Relaxed structures: P21/c Ba3As14(011) on P-3m1 La2O2Se(0001)

1 cell of Ba3As14(011) on 8 of La2O2Se(0001), with [100] along [1-100]; the film is strained by +2.6% and −4.1% in the plane and +0.8% along its normal. The learned potential PET-MAD placed the film on the substrate, for up to three pairs of terminations. DFT then relaxed up to 6 Å on each side of the interface, with the rest of the substrate held and the rest of the film rigid, and the same atoms of each slab alone.

The interface (84 As, 18 Ba, 48 La, 48 O and 24 Se atoms), relaxed in r2SCAN+rVV10:
222
Lattice="0 7.0564 0 -16.296 0 0 0 0 61.44" pbc="T T F"
O -12.224 2.351 6.818
O -8.15 2.351 6.818
O -4.076 2.351 6.818
O -0.002 2.351 6.818
O -14.261 5.879 6.818
O -10.187 5.879 6.818
O -6.113 5.879 6.818
O -2.039 5.879 6.818
La -14.262 1.176 7.363
La -10.188 1.176 7.363
La -6.114 1.176 7.363
La -2.04 1.176 7.363
La -12.225 4.704 7.363
La -8.151 4.704 7.363
La -4.077 4.704 7.363
La -0.003 4.704 7.363
Se -12.223 0.003 9.443
Se -8.149 0.003 9.443
Se -4.075 0.003 9.443
Se -0.001 0.003 9.443
Se -14.26 3.531 9.443
Se -10.186 3.531 9.443
Se -6.112 3.531 9.443
Se -2.038 3.531 9.443
La -12.222 2.352 11.516
La -8.148 2.352 11.516
La -4.074 2.352 11.516
La 0 2.352 11.516
La -14.259 5.88 11.516
La -10.185 5.88 11.516
La -6.111 5.88 11.516
La -2.037 5.88 11.516
O -14.259 1.176 12.146
O -10.185 1.176 12.146
O -6.111 1.176 12.146
O -2.037 1.176 12.146
O -12.222 4.704 12.146
O -8.148 4.704 12.146
O -4.074 4.704 12.146
O 0 4.704 12.146
O -12.222 2.352 13.916
O -8.148 2.352 13.916
O -4.074 2.352 13.916
O 0 2.352 13.916
O -14.259 5.88 13.916
O -10.185 5.88 13.916
O -6.111 5.88 13.916
O -2.037 5.88 13.916
La -14.259 1.176 14.547
La -10.185 1.176 14.547
La -6.111 1.176 14.547
La -2.037 1.176 14.547
La -12.222 4.704 14.547
La -8.148 4.704 14.547
La -4.074 4.704 14.547
La 0 4.704 14.547
Se -12.222 0 16.608
Se -8.148 0 16.608
Se -4.074 0 16.608
Se 0 0 16.608
Se -14.259 3.528 16.608
Se -10.185 3.528 16.608
Se -6.111 3.528 16.608
Se -2.037 3.528 16.608
La -12.222 2.352 18.669
La -8.148 2.352 18.669
La -4.074 2.352 18.669
La 0 2.352 18.669
La -14.259 5.88 18.669
La -10.185 5.88 18.669
La -6.111 5.88 18.669
La -2.037 5.88 18.669
O -14.259 1.176 19.299
O -10.185 1.176 19.299
O -6.111 1.176 19.299
O -2.037 1.176 19.299
O -12.222 4.704 19.299
O -8.148 4.704 19.299
O -4.074 4.704 19.299
O 0 4.704 19.299
O -12.222 2.352 21.069
O -8.148 2.352 21.069
O -4.074 2.352 21.069
O 0 2.352 21.069
O -14.259 5.88 21.069
O -10.185 5.88 21.069
O -6.111 5.88 21.069
O -2.037 5.88 21.069
La -14.258 1.177 21.706
La -10.195 1.18 21.701
La -6.111 1.171 21.691
La -2.029 1.179 21.699
La -16.294 4.71 21.703
La -12.221 4.706 21.707
La -8.155 4.697 21.697
La -4.071 4.699 21.694
Se -8.176 0 23.729
Se -6.088 3.497 23.724
Se -0.015 0.003 23.784
Se -14.281 3.539 23.768
Se -10.192 3.544 23.76
Se -2.034 3.552 23.794
Se -4.019 7.027 23.752
Se -12.241 7.051 23.754
La -6.132 5.868 25.631
La -8.174 2.302 25.838
La -4.052 2.315 25.797
La -12.236 2.372 25.813
La -14.251 5.907 25.831
La -16.285 2.351 25.859
La -10.202 5.911 25.861
La -1.99 5.894 25.903
O -10.331 1.193 26.254
O -5.96 1.245 26.258
O -8.086 4.553 26.289
O -1.996 1.118 26.397
O -14.295 1.185 26.392
O -0.013 4.737 26.417
O -12.24 4.761 26.412
O -4.236 4.676 26.691
As -7.681 6.826 28.007
Ba -5.309 4.696 29.146
As -9.124 5.306 29.145
As -7.392 1.569 29.563
As -9.737 2.007 30.006
As -1.883 3.31 30.297
As -10.396 6.85 30.618
As -2.523 5.562 30.783
As -3.803 1.905 31.139
As -6.555 0.135 31.386
As -8.412 5.675 31.51
Ba -11.914 3.905 31.57
As -14.196 1.191 31.673
As -5.251 3.457 32.234
As -1.699 2.176 32.483
As -3.713 5.196 32.889
Ba -8.261 2.511 33.025
Ba -0.22 6.2 33.026
As -12.784 6.898 33.123
As -14.894 2.804 33.293
As -11.291 1.583 33.873
As -2.232 3.748 34.201
Ba -4.53 1.202 34.747
As -10.193 4.838 34.733
As -8.402 6.415 34.674
As -12.874 3.126 34.783
As -14.004 6.551 35.186
As -6.404 5.259 35.542
As -14.768 1.744 35.577
As -1.779 6.868 35.919
As -7.055 3.026 36.146
As -9.404 3.436 36.576
Ba -11.232 0.343 36.88
As -3.219 5.344 37.091
As -7.73 6.692 37.102
Ba -16.002 4.632 37.31
As -1.531 1.541 37.613
As -3.877 1.961 38.052
As -9.166 5.164 38.273
As -12.46 3.249 38.615
As -4.536 6.788 38.649
As -13.231 5.495 39.012
As -14.36 1.848 39.395
Ba -6.406 3.792 39.441
As -0.751 0.136 39.456
As -2.543 5.624 39.513
As -8.653 1.26 39.864
As -15.854 3.432 40.413
As -12.3 2.111 40.813
Ba -2.604 2.503 41.19
As -14.343 5.147 41.162
Ba -10.755 6.021 41.184
As -7.168 6.906 41.208
As -9.209 2.889 41.541
As -5.649 1.564 41.946
As -12.851 3.733 42.497
As -2.678 6.436 42.848
Ba -15.102 1.224 42.921
As -4.468 4.859 42.907
As -7.15 3.147 42.957
As -8.28 6.573 43.36
As -0.68 5.28 43.715
As -9.044 1.765 43.75
As -12.351 6.889 44.093
As -1.331 3.047 44.32
As -3.68 3.457 44.75
Ba -5.508 0.364 45.054
As -13.791 5.365 45.264
As -2.006 6.713 45.276
Ba -10.278 4.654 45.484
As -12.103 1.562 45.786
As -14.449 1.982 46.226
As -3.442 5.185 46.447
As -6.736 3.271 46.788
As -15.108 6.809 46.822
As -7.507 5.516 47.186
As -11.322 0.158 47.629
As -8.636 1.87 47.569
Ba -0.682 3.813 47.615
As -13.115 5.646 47.687
As -2.969 1.287 48.095
As -10.192 3.438 48.497
As -6.592 2.174 49.048
Ba -13.192 2.478 49.303
As -8.696 5.147 49.286
Ba -4.965 5.882 49.327
As -1.471 6.902 49.388
As -3.441 2.902 49.794
As -16.19 1.552 50.015
As -7.244 3.791 50.688
Ba -9.575 1.164 50.8
As -14.729 4.963 50.979
As -1.292 3.147 51.108
As -13.006 6.604 51.231
As -2.61 6.604 51.55
As -3.187 1.821 51.99
As -11.064 5.385 52.228
As -11.764 3.134 52.35
As -14.118 3.479 52.84
Ba -15.907 0.269 52.993
As -12.555 6.617 53.756
As -14.058 5.062 54.662

The strained slab of P21/c Ba3As14(011) alone (84 As and 18 Ba atoms), relaxed in r2SCAN+rVV10:
102
Lattice="0 7.0564 0 -16.296 0 0 0 0 40.32" pbc="T T F"
As -7.479 0 6.674
As -8.972 5.481 7.594
Ba -5.615 4.78 8.348
As -7.379 1.56 8.504
As -9.736 1.953 8.918
As -10.445 6.758 9.127
As -2 3.277 9.332
As -2.642 5.527 9.816
As -8.528 5.525 10.123
As -3.897 1.884 10.223
As -6.765 0.08 10.369
Ba -11.884 3.895 10.525
As -14.23 1.222 10.65
As -5.307 3.47 11.315
As -1.762 2.173 11.518
Ba -8.303 2.563 11.999
As -3.752 5.199 11.954
Ba -0.249 6.199 11.996
As -12.796 6.935 12.077
As -14.904 2.835 12.275
As -11.305 1.603 12.848
As -2.24 3.758 13.242
As -8.408 6.445 13.648
Ba -4.537 1.232 13.721
As -10.199 4.867 13.707
As -12.88 3.155 13.757
As -14.01 6.581 14.16
As -6.41 5.288 14.515
As -14.775 1.773 14.551
As -1.785 6.898 14.893
As -7.061 3.056 15.12
As -9.41 3.465 15.55
Ba -11.238 0.373 15.854
As -3.225 5.373 16.064
As -7.737 6.722 16.076
Ba -16.008 4.662 16.284
As -1.537 1.57 16.587
As -3.884 1.99 17.026
As -9.173 5.193 17.247
As -12.466 3.279 17.588
As -4.542 6.817 17.623
As -13.237 5.524 17.986
As -0.757 0.166 18.429
As -14.366 1.878 18.369
Ba -6.412 3.821 18.415
As -2.549 5.654 18.487
As -8.659 1.29 18.838
As -15.861 3.461 19.386
As -12.306 2.141 19.787
As -14.349 5.176 20.136
Ba -2.61 2.533 20.164
Ba -10.761 6.051 20.158
As -7.174 6.936 20.182
As -9.215 2.918 20.515
As -5.655 1.593 20.919
As -12.857 3.763 21.471
As -2.684 6.466 21.822
Ba -15.108 1.253 21.894
As -7.156 3.177 21.93
As -4.475 4.888 21.881
As -8.286 6.602 22.334
As -9.05 1.794 22.724
As -0.686 5.309 22.689
As -12.357 6.919 23.066
As -1.337 3.077 23.294
As -3.686 3.487 23.724
Ba -5.514 0.394 24.028
As -13.797 5.395 24.238
As -2.012 6.743 24.25
Ba -10.284 4.683 24.457
As -12.109 1.592 24.76
As -14.455 2.012 25.2
As -3.449 5.215 25.421
As -6.742 3.3 25.762
As -15.114 6.838 25.796
As -7.513 5.545 26.16
As -8.642 1.899 26.543
As -11.329 0.187 26.603
Ba -0.688 3.842 26.589
As -13.121 5.675 26.661
As -2.975 1.317 27.069
As -10.198 3.467 27.471
As -6.598 2.204 28.022
Ba -13.198 2.508 28.277
As -8.702 5.177 28.26
Ba -4.972 5.911 28.301
As -1.477 6.931 28.362
As -3.447 2.931 28.767
As -16.196 1.581 28.989
As -7.25 3.82 29.662
Ba -9.582 1.193 29.774
As -14.735 4.993 29.953
As -1.298 3.176 30.082
As -13.013 6.634 30.205
As -2.616 6.634 30.524
As -3.193 1.85 30.964
As -11.071 5.415 31.202
As -11.77 3.164 31.324
As -14.124 3.508 31.814
Ba -15.913 0.299 31.967
As -12.561 6.647 32.73
As -14.064 5.092 33.636
